Relaxed structures from a DFT study of these cases:
- Pt on Si's site in TiSi2 (Fddd)
- Pt on Ti's site in TiSi2 (Fddd)

They can include metastable forms and reference structures, such as a clean host or a free molecule. Learned potentials proposed many of the starting structures, and made any amorphous part.

A periodic cell (PtSi128Ti63), relaxed in r2SCAN:
192
Lattice="9.5576 8.2293 8.5228 -9.5576 -8.2293 8.5228 9.5576 -8.2293 -8.5228" pbc="T T T"
Si 8.363 -8.948 -6.395
Ti 8.369 -6.182 -6.397
Si 4.777 -11.008 -4.254
Si 7.167 -9.566 -4.262
Ti 4.78 -8.229 -4.263
Si 7.166 -6.896 -4.265
Si 4.783 -5.45 -4.262
Si 9.551 -5.429 -4.255
Ti 11.937 -4.136 -4.26
Si 3.585 -13.064 -2.131
Ti 3.572 -10.277 -2.122
Si 5.975 -8.943 -2.137
Si 3.584 -7.506 -2.137
Si 8.365 -7.504 -2.129
Ti 5.978 -6.172 -2.131
Ti 10.755 -6.165 -2.134
Si 3.588 -4.828 -2.136
Si 8.361 -4.834 -2.131
Si 13.142 -4.838 -2.125
Si 5.98 -3.387 -2.135
Si 10.758 -3.378 -2.13
Ti 13.129 -2.067 -2.139
Si 2.396 -13.659 -0.007
Ti 0.01 -12.366 -0.002
Ti 4.759 -12.328 0.014
Si 2.409 -11.076 0.012
Si 4.781 -9.583 -0.012
Ti 2.38 -8.208 -0.002
Ti 7.165 -8.225 -0.003
Si 4.775 -6.881 -0.006
Si 9.559 -6.893 -0.001
Si 11.945 -5.455 0.001
Si 2.392 -5.437 -0.012
Si 7.17 -5.446 0
Ti 4.781 -4.112 -0.004
Ti 9.558 -4.115 0.002
Si 2.392 -2.771 -0.002
Si 7.17 -2.779 -0.008
Si 11.953 -2.782 0.005
Si 4.78 -1.336 0
Si 9.552 -1.332 0.005
Si 14.335 -1.336 -0.008
Ti 2.392 -0.003 -0.004
Ti 7.167 0 0.002
Ti 11.947 0 0.002
Ti 16.724 -0.003 -0.004
Si 1.195 -13.22 2.131
Si -1.282 -11.705 2.09
Pt 1.195 -10.287 2.131
Ti 5.963 -10.287 2.131
Si 3.671 -8.869 2.09
Si 8.359 -8.948 2.128
Si 5.981 -7.492 2.131
Si 1.195 -7.354 2.131
Ti -1.188 -6.162 2.135
Ti 3.578 -6.162 2.126
Ti 8.362 -6.171 2.13
Si 1.195 -4.807 2.131
Si 5.973 -4.837 2.128
Si 10.752 -4.833 2.131
Si -1.195 -3.396 2.133
Si 3.584 -3.396 2.128
Si 8.362 -3.393 2.13
Si 13.142 -3.393 2.131
Ti 1.195 -2.057 2.131
Ti 5.977 -2.057 2.131
Ti 10.752 -2.057 2.131
Ti 15.527 -2.057 2.131
Si 3.584 -0.718 2.133
Si 8.362 -0.721 2.131
Si 13.142 -0.721 2.13
Si 1.195 0.693 2.131
Si 5.973 0.722 2.133
Si 10.752 0.718 2.131
Si 15.531 0.722 2.128
Ti 3.578 2.047 2.135
Ti 8.362 2.057 2.131
Ti 13.143 2.057 2.13
Si 3.671 -11.705 2.172
Si -1.282 -8.869 2.172
Ti -2.37 -12.328 4.247
Si -0.02 -11.076 4.25
Si 2.409 -9.498 4.25
Ti 4.759 -8.245 4.247
Si 4.781 -10.991 4.273
Si -2.391 -9.583 4.273
Si 7.173 -9.567 4.255
Ti -4.776 -8.225 4.265
Ti 0.01 -8.208 4.263
Si -2.386 -6.881 4.268
Si 2.396 -6.915 4.268
Si 7.164 -6.894 4.261
Si 9.559 -5.455 4.261
Si -4.78 -5.446 4.261
Si -0.002 -5.437 4.273
Si 4.781 -5.448 4.258
Ti -2.391 -4.112 4.266
Ti 2.392 -4.111 4.266
Ti 7.167 -4.115 4.259
Ti 11.947 -4.115 4.259
Si -0.002 -2.771 4.263
Si 4.78 -2.778 4.261
Si 9.552 -2.782 4.256
Si 2.392 -1.344 4.263
Si 7.17 -1.336 4.269
Si 11.953 -1.332 4.256
Ti -0.002 -0.003 4.266
Ti 4.781 -0.003 4.266
Ti 9.558 0 4.259
Si 2.392 1.322 4.273
Si 7.17 1.331 4.261
Si 11.945 1.34 4.261
Si 4.775 2.766 4.268
Si 9.559 2.779 4.263
Ti 7.165 4.11 4.265
Ti -5.971 -10.282 6.39
Ti -1.182 -10.277 6.383
Si 1.189 -8.966 6.393
Si 5.967 -8.957 6.388
Si -3.586 -8.943 6.398
Si -5.976 -7.504 6.39
Si -1.195 -7.506 6.398
Si 3.585 -7.51 6.392
Si 8.359 -7.516 6.387
Ti -3.589 -6.172 6.392
Ti 1.192 -6.179 6.389
Ti 5.969 -6.172 6.392
Ti 10.75 -6.165 6.395
Si -1.199 -4.828 6.397
Si 3.582 -4.84 6.394
Si 8.363 -4.838 6.386
Si -3.591 -3.387 6.397
Si 1.195 -3.394 6.395
Si 5.972 -3.401 6.386
Si 10.747 -3.378 6.391
Ti -1.197 -2.053 6.394
Ti 3.586 -2.062 6.394
Ti 8.375 -2.067 6.401
Si 1.194 -0.72 6.395
Si 5.98 -0.728 6.397
Si 10.758 -0.737 6.391
Si 3.588 0.713 6.397
Si 8.361 0.72 6.392
Ti 5.978 2.057 6.392
Ti 10.755 2.051 6.395
Si 8.365 3.389 6.39
Si 5.975 4.829 6.398
Si 10.752 4.835 6.389
Ti 8.361 6.168 6.39
Si -4.777 -6.896 8.526
Si 0.002 -6.889 8.523
Si 4.777 -6.898 8.523
Si 9.555 -6.907 8.511
Si -2.394 -5.45 8.524
Si 2.388 -5.451 8.522
Si 7.172 -5.463 8.517
Ti -0.002 -4.114 8.525
Ti 4.782 -4.119 8.52
Si -2.385 -2.776 8.529
Si 2.39 -2.78 8.525
Si 7.166 -2.761 8.511
Si 0 -1.335 8.525
Si 4.774 -1.338 8.529
Si 9.538 -1.268 8.535
Ti 2.391 -0.001 8.525
Ti 7.188 -0.016 8.537
Si 4.783 1.335 8.524
Si 9.551 1.315 8.516
Si 7.166 2.781 8.526
Ti 4.78 4.114 8.525
Ti 9.555 4.118 8.519
Si 7.167 5.451 8.523
Si 9.555 6.886 8.521
Si -3.576 -4.852 10.653
Si 5.966 -4.852 10.654
Si 1.195 -4.836 10.654
Si -1.198 -3.396 10.656
Si 3.588 -3.396 10.651
Ti 1.195 -2.057 10.654
Ti 5.984 -2.057 10.654
Si 3.588 -0.719 10.656
Si 1.195 0.721 10.654
Si 5.966 0.737 10.653
Ti 3.585 2.058 10.654
Si 5.974 3.392 10.656
Ti 2.391 -4.114 12.782
Si 0 -2.78 12.782
Si 4.774 -2.776 12.778
Si 2.39 -1.335 12.782
Ti -0.002 -0.001 12.782
Si 2.388 1.336 12.785
Si 1.195 -0.72 14.912

A periodic cell (PtSi127Ti64), relaxed in r2SCAN:
192
Lattice="9.5576 8.2293 8.5228 -9.5576 -8.2293 8.5228 9.5576 -8.2293 -8.5228" pbc="T T T"
Si 8.415 -8.924 -6.409
Ti 8.352 -6.169 -6.388
Si 7.166 -9.566 -4.27
Ti 4.778 -8.229 -4.261
Si 7.164 -6.905 -4.253
Ti 7.162 -4.115 -4.259
Ti 9.532 -8.248 -4.183
Si 9.57 -5.463 -4.243
Si 3.587 -13.057 -2.133
Ti 3.584 -10.286 -2.132
Si 5.97 -8.95 -2.127
Si 3.583 -7.508 -2.129
Si 8.347 -7.492 -2.095
Ti 5.969 -6.168 -2.127
Ti 10.749 -6.173 -2.105
Si 3.582 -4.83 -2.127
Si 8.36 -4.828 -2.128
Si 13.138 -4.839 -2.132
Si 5.974 -3.392 -2.124
Si 10.749 -3.398 -2.13
Ti 8.363 -2.057 -2.129
Si 2.377 -13.692 -0.018
Ti 0 -12.339 0.005
Si 2.389 -11.001 0
Si 0 -9.565 0.002
Si 4.775 -9.567 0
Ti 2.388 -8.229 0.001
Ti 7.162 -8.232 0.011
Si 4.777 -6.896 0.003
Si 9.553 -6.893 0.014
Si 2.391 -5.457 0.001
Si 7.166 -5.451 0.005
Si 11.949 -5.45 0.007
Ti 0.001 -4.126 0
Ti 4.777 -4.113 0.004
Ti 9.555 -4.116 0.003
Si 2.39 -2.782 0
Si 7.167 -2.775 0.004
Si 11.945 -2.778 -0.001
Si 4.781 -1.336 0.008
Si 9.557 -1.337 0
Si 14.332 -1.34 -0.003
Ti 7.169 0 0
Ti 11.946 -0.002 0
Ti 16.723 -0.005 -0.005
Si 1.195 -13.115 2.131
Si -1.19 -11.626 2.137
Si 3.58 -11.626 2.124
Ti 1.195 -10.282 2.131
Ti 5.974 -10.287 2.128
Si 8.362 -8.95 2.131
Si -1.193 -8.948 2.129
Si 3.583 -8.948 2.132
Si 1.195 -7.506 2.131
Si 5.971 -7.507 2.135
Ti -1.194 -6.176 2.128
Ti 3.584 -6.176 2.133
Ti 8.359 -6.17 2.133
Si 1.195 -4.843 2.131
Si 5.972 -4.835 2.133
Si 10.752 -4.832 2.131
Si -1.197 -3.391 2.128
Si 3.586 -3.391 2.133
Si 8.362 -3.394 2.132
Si 13.142 -3.394 2.129
Ti 1.195 -2.07 2.131
Ti 5.973 -2.056 2.137
Ti 10.752 -2.055 2.131
Ti 15.532 -2.056 2.125
Si 3.532 -0.695 2.148
Si 8.363 -0.72 2.132
Si 13.142 -0.72 2.13
Si 5.975 0.715 2.129
Si 10.752 0.72 2.131
Si 15.529 0.715 2.132
Pt 1.195 0.752 2.131
Ti 8.364 2.057 2.13
Ti 13.141 2.057 2.131
Ti 2.389 -12.339 4.256
Si -4.781 -11.009 4.265
Si 0 -11.001 4.261
Si 4.78 -11.005 4.256
Si -2.385 -9.567 4.261
Si 2.389 -9.565 4.259
Si 7.165 -9.564 4.257
Ti 0.001 -8.229 4.261
Ti 4.777 -8.227 4.262
Ti 9.553 -8.228 4.251
Si -2.387 -6.896 4.259
Si 2.389 -6.895 4.264
Si 7.167 -6.891 4.262
Si -0.001 -5.457 4.26
Si 9.555 -5.45 4.254
Si 4.778 -5.448 4.263
Ti -2.387 -4.113 4.257
Ti 2.389 -4.126 4.261
Ti 7.167 -4.114 4.263
Ti 11.949 -4.116 4.258
Si 0 -2.782 4.261
Si 4.78 -2.78 4.266
Si 9.559 -2.778 4.263
Si 14.337 -2.775 4.258
Si 2.392 -1.35 4.277
Si 7.173 -1.34 4.265
Si 11.947 -1.337 4.261
Ti 4.781 -0.005 4.266
Ti 9.559 -0.002 4.262
Si 2.369 1.332 4.287
Si 7.171 1.339 4.26
Si 11.946 1.337 4.262
Si 4.781 2.778 4.26
Si 9.558 2.776 4.261
Si 14.33 2.777 4.265
Ti 11.945 4.116 4.263
Ti -5.977 -10.275 6.394
Ti 3.583 -10.29 6.387
Si -3.581 -8.95 6.389
Si 1.194 -8.951 6.392
Si 5.971 -8.952 6.388
Si -5.957 -7.492 6.357
Si -1.193 -7.508 6.39
Si 3.585 -7.512 6.394
Si 8.362 -7.507 6.383
Ti -3.579 -6.168 6.389
Ti 1.196 -6.172 6.392
Ti 5.973 -6.173 6.393
Ti 10.756 -6.173 6.366
Si -1.193 -4.83 6.389
Si 3.585 -4.837 6.394
Si 8.366 -4.839 6.393
Si -3.585 -3.392 6.386
Si 1.199 -3.399 6.391
Si 5.974 -3.396 6.393
Si 10.756 -3.398 6.392
Ti 3.589 -2.061 6.4
Ti 8.364 -2.061 6.398
Ti -1.191 -2.046 6.39
Si 1.21 -0.718 6.423
Si 5.976 -0.723 6.396
Si 10.753 -0.721 6.392
Si 3.585 0.723 6.402
Si 8.362 0.718 6.391
Ti 5.974 2.056 6.392
Ti 10.751 2.057 6.392
Si 8.362 3.392 6.39
Si 5.973 4.833 6.391
Si 10.748 4.831 6.393
Ti -7.143 -8.248 8.445
Si -4.775 -6.905 8.514
Si 0.001 -6.892 8.522
Si 4.776 -6.89 8.524
Si 9.578 -6.897 8.497
Si -2.383 -5.452 8.519
Si 2.389 -5.453 8.523
Si 7.166 -5.451 8.524
Ti -4.772 -4.115 8.521
Ti 0.002 -4.113 8.521
Ti 4.779 -4.114 8.524
Si -2.387 -2.779 8.519
Si 2.39 -2.777 8.527
Si 7.167 -2.776 8.528
Si -0.001 -1.338 8.53
Si 4.782 -1.334 8.527
Ti 2.394 0.001 8.534
Ti 7.17 0.003 8.522
Si 4.78 1.339 8.523
Si 9.558 1.334 8.52
Si 7.169 2.781 8.521
Ti 4.78 4.115 8.521
Si 7.167 5.45 8.518
Si 9.555 6.879 8.507
Ti -5.963 -6.169 10.65
Si -3.569 -4.825 10.648
Si 5.976 0.722 10.65
Si 1.195 -4.834 10.654
Si 5.959 -4.825 10.659
Si -1.195 -3.395 10.651
Si 3.584 -3.395 10.656
Ti 1.195 -2.058 10.654
Ti 5.973 -2.058 10.657
Si 3.585 -0.721 10.654
Si 1.195 0.719 10.654
Ti 3.588 2.059 10.651
Si 5.975 3.394 10.652
Ti -2.39 -4.114 12.783
Si -0.001 -2.777 12.78
Si 2.39 -1.338 12.777
Ti 4.785 -0.002 12.773
Si 2.394 1.337 12.77
Si 4.781 2.779 12.78
Ti -1.2 -2.061 14.907
Si 1.179 -0.718 14.884
